Relaxed structures: TiN(001) on TiO2(101) (anatase structure)

The metal film is strained to fit the substrate, and the learned potential PET-MAD placed it. DFT then relaxed the substrate's upper half and the film's two nearest planes, with the rest of the film rigid.

The substrate's slab alone (72 O and 36 Ti atoms), relaxed in r2SCAN+rVV10:
108
Lattice="-9.6164 3.5429 0 -3.9158 -10.6286 0 0 0 28.797" pbc="T T F"
O -3.912 -8.618 5.5
O -8.067 -5.076 5.5
O -2.607 -5.076 5.5
O -6.762 -1.533 5.5
O -1.301 -1.533 5.5
O -5.457 2.01 5.5
O -10.72 -6.11 6.119
O -5.259 -6.11 6.119
O -9.415 -2.567 6.119
O -3.954 -2.567 6.119
O -8.109 0.976 6.119
O -2.649 0.976 6.119
Ti -5.422 -8.061 6.312
Ti -9.578 -4.518 6.312
Ti -4.117 -4.518 6.312
Ti -8.272 -0.976 6.312
Ti -2.812 -0.976 6.312
Ti -6.967 2.567 6.312
O -7.262 -7.383 6.901
O -11.418 -3.841 6.901
O -5.957 -3.841 6.901
O -10.113 -0.298 6.901
O -4.652 -0.298 6.901
O -8.807 3.245 6.901
Ti -12.417 -5.484 6.95
Ti -6.956 -5.484 6.95
Ti -11.112 -1.941 6.95
Ti -5.651 -1.941 6.95
Ti -9.806 1.602 6.95
Ti -4.346 1.602 6.95
O -4.579 -8.372 7.853
O -8.734 -4.829 7.853
O -3.273 -4.829 7.853
O -7.429 -1.286 7.853
O -1.968 -1.286 7.853
O -6.124 2.257 7.853
O -12.087 -5.606 8.957
O -6.627 -5.606 8.957
O -10.782 -2.063 8.957
O -5.321 -2.063 8.957
O -9.477 1.48 8.957
O -4.016 1.48 8.957
Ti -4.156 -8.528 9.723
Ti -8.311 -4.986 9.723
Ti -2.85 -4.986 9.723
Ti -7.006 -1.443 9.723
Ti -1.545 -1.443 9.723
Ti -5.701 2.1 9.723
O -9.312 -6.629 9.87
O -3.851 -6.629 9.87
O -8.007 -3.086 9.87
O -2.546 -3.086 9.87
O -6.702 0.457 9.87
O -1.241 0.457 9.87
O -5.912 -7.881 10.398
O -10.067 -4.338 10.398
O -4.607 -4.338 10.398
O -8.762 -0.796 10.398
O -3.301 -0.796 10.398
O -7.457 2.747 10.398
Ti -11.104 -5.968 10.512
Ti -5.644 -5.968 10.512
Ti -9.799 -2.426 10.512
Ti -4.338 -2.426 10.512
Ti -8.494 1.117 10.512
Ti -3.033 1.117 10.512
O -12.746 -5.363 11.332
O -7.286 -5.363 11.332
O -11.441 -1.82 11.332
O -5.98 -1.82 11.332
O -10.136 1.723 11.332
O -4.675 1.723 11.332
O -10.64 -6.139 12.423
O -5.18 -6.139 12.423
O -9.335 -2.596 12.423
O -3.874 -2.596 12.423
O -8.03 0.947 12.423
O -2.569 0.947 12.423
O -7.928 -7.138 13.384
Ti -12.38 -5.498 13.365
Ti -6.919 -5.498 13.365
O -12.084 -3.595 13.384
O -6.623 -3.595 13.384
Ti -11.075 -1.955 13.365
Ti -5.614 -1.955 13.365
O -10.779 -0.052 13.384
O -5.318 -0.052 13.384
Ti -9.77 1.588 13.365
Ti -4.309 1.588 13.365
O -9.474 3.491 13.384
Ti -9.77 -6.46 13.938
Ti -4.309 -6.46 13.938
Ti -8.464 -2.917 13.938
Ti -3.003 -2.917 13.938
Ti -7.159 0.626 13.938
Ti -1.698 0.626 13.938
O -4.479 -8.409 14.149
O -8.634 -4.866 14.149
O -3.174 -4.866 14.149
O -7.329 -1.323 14.149
O -1.868 -1.323 14.149
O -6.024 2.22 14.149
O -11.274 -5.906 14.79
O -5.813 -5.906 14.79
O -9.968 -2.363 14.79
O -4.508 -2.363 14.79
O -8.663 1.18 14.79
O -3.202 1.18 14.79

The strained film alone (52 N and 52 Ti atoms), relaxed in r2SCAN+rVV10:
104
Lattice="-9.6164 3.5429 0 -3.9158 -10.6286 0 0 0 28.797" pbc="T T F"
N -6.569 -8.709 16.948
N -10.569 -8.164 16.948
N -4.186 -6.801 16.948
N -8.186 -6.256 16.948
N -12.186 -5.711 16.948
N -1.803 -4.893 16.948
N -5.803 -4.348 16.948
N -9.803 -3.803 16.948
N -3.42 -2.44 16.948
N -7.419 -1.895 16.948
N -1.036 -0.533 16.948
N -5.036 0.012 16.948
N -9.036 0.557 16.948
Ti -4.569 -8.981 17.107
Ti -8.569 -8.436 17.107
Ti -6.186 -6.529 17.107
Ti -10.186 -5.984 17.107
Ti -3.803 -4.621 17.107
Ti -7.803 -4.076 17.107
Ti -11.802 -3.531 17.107
Ti -1.42 -2.713 17.107
Ti -5.419 -2.168 17.107
Ti -9.419 -1.623 17.107
Ti -3.036 -0.261 17.107
Ti -7.036 0.285 17.107
Ti -8.653 2.737 17.107
N -4.569 -8.981 19.101
Ti -6.569 -8.708 19.114
N -8.569 -8.436 19.101
Ti -10.569 -8.163 19.114
Ti -4.186 -6.8 19.114
N -6.186 -6.528 19.101
Ti -8.186 -6.255 19.114
N -10.186 -5.983 19.101
Ti -12.185 -5.71 19.114
Ti -1.803 -4.893 19.114
N -3.803 -4.621 19.101
Ti -5.803 -4.348 19.114
N -7.803 -4.075 19.101
Ti -9.802 -3.803 19.114
N -11.802 -3.53 19.101
N -1.42 -2.713 19.101
Ti -3.42 -2.44 19.114
N -5.419 -2.168 19.101
Ti -7.419 -1.895 19.114
N -9.419 -1.623 19.101
Ti -1.036 -0.532 19.114
N -3.036 -0.26 19.101
Ti -5.036 0.013 19.114
N -7.036 0.285 19.101
Ti -9.036 0.558 19.114
N -8.653 2.738 19.101
Ti -4.57 -8.983 21.23
N -6.57 -8.711 21.23
Ti -8.57 -8.438 21.23
N -10.57 -8.166 21.23
N -4.187 -6.803 21.23
Ti -6.187 -6.531 21.23
N -8.187 -6.258 21.23
Ti -10.186 -5.986 21.23
N -12.186 -5.713 21.23
N -1.804 -4.895 21.23
Ti -3.804 -4.623 21.23
N -5.803 -4.35 21.23
Ti -7.803 -4.078 21.23
N -9.803 -3.805 21.23
Ti -11.803 -3.533 21.23
Ti -1.42 -2.715 21.23
N -3.42 -2.443 21.23
Ti -5.42 -2.17 21.23
N -7.42 -1.898 21.23
Ti -9.42 -1.625 21.23
N -1.037 -0.535 21.23
Ti -3.037 -0.263 21.23
N -5.037 0.01 21.23
Ti -7.037 0.283 21.23
N -9.037 0.555 21.23
Ti -8.654 2.735 21.23
N -4.57 -8.983 23.343
Ti -6.57 -8.711 23.343
N -8.57 -8.438 23.343
Ti -10.57 -8.166 23.343
Ti -4.187 -6.803 23.343
N -6.187 -6.531 23.343
Ti -8.187 -6.258 23.343
N -10.186 -5.986 23.343
Ti -12.186 -5.713 23.343
Ti -1.804 -4.896 23.343
N -3.804 -4.623 23.343
Ti -5.803 -4.35 23.343
N -7.803 -4.078 23.343
Ti -9.803 -3.805 23.343
N -11.803 -3.533 23.343
N -1.42 -2.715 23.343
Ti -3.42 -2.443 23.343
N -5.42 -2.17 23.343
Ti -7.42 -1.898 23.343
N -9.42 -1.625 23.343
Ti -1.037 -0.535 23.343
N -3.037 -0.263 23.343
Ti -5.037 0.01 23.343
N -7.037 0.283 23.343
Ti -9.037 0.555 23.343
N -8.654 2.735 23.343
